Relaxed crystal structures

Ti3Pd4Zn4 (C2/m), relaxed in r2SCAN:
{"group": "C2/m", "cell": {"a": 13.848, "b": 5.275, "c": 4.746, "beta": 103.89}, "sites": [["Ti", "2a", 0, 0, 0], ["Ti", "4i", 0.3953, 0, 0.7921], ["Pd", "4h", 0, 0.2478, 0.5], ["Pd", "4i", 0.1807, 0, 0.3266], ["Zn", "8j", 0.1751, 0.2418, 0.7963]]}

Zr3Pd4Zn4 (Immm), no spin, relaxed in r2SCAN:
{"group": "Immm", "cell": {"a": 13.722, "b": 7.362, "c": 3.722}, "sites": [["Zr", "2d", 0.5, 0, 0.5], ["Zr", "4e", 0.1241, 0, 0], ["Zn", "8n", 0.3233, 0.2143, 0], ["Pd", "4f", 0.211, 0.5, 0], ["Pd", "4h", 0, 0.1929, 0.5]]}

PrPd4Ag (F-43m), relaxed in r2SCAN:
{"group": "F-43m", "cell": {"a": 7.581}, "sites": [["Pr", "4a", 0, 0, 0], ["Pd", "16e", 0.6244, 0.6244, 0.6244], ["Ag", "4c", 0.25, 0.25, 0.25]]}

PrPd4Ag (P4/mmm), relaxed in r2SCAN:
{"group": "P4/mmm", "cell": {"a": 4.183, "c": 12.111}, "sites": [["Pr", "2g", 0, 0, 0.1748], ["Pd", "2f", 0, 0.5, 0], ["Pd", "2h", 0.5, 0.5, 0.1712], ["Pd", "4i", 0, 0.5, 0.3439], ["Ag", "1b", 0, 0, 0.5], ["Ag", "1d", 0.5, 0.5, 0.5]]}

Sc3NbPd12 (P4/mmm), relaxed in r2SCAN:
{"group": "P4/mmm", "cell": {"a": 3.958, "c": 15.899}, "sites": [["Sc", "1a", 0, 0, 0], ["Sc", "2g", 0, 0, 0.2468], ["Nb", "1b", 0, 0, 0.5], ["Pd", "1c", 0.5, 0.5, 0], ["Pd", "1d", 0.5, 0.5, 0.5], ["Pd", "2h", 0.5, 0.5, 0.2534], ["Pd", "4i", 0, 0.5, 0.1264], ["Pd", "4i", 0, 0.5, 0.3801]]}

Sc3NbPd12 (Im-3m), relaxed in r2SCAN:
{"group": "Im-3m", "cell": {"a": 7.922}, "sites": [["Nb", "2a", 0, 0, 0], ["Sc", "6b", 0, 0.5, 0.5], ["Pd", "24h", 0, 0.2476, 0.2476]]}
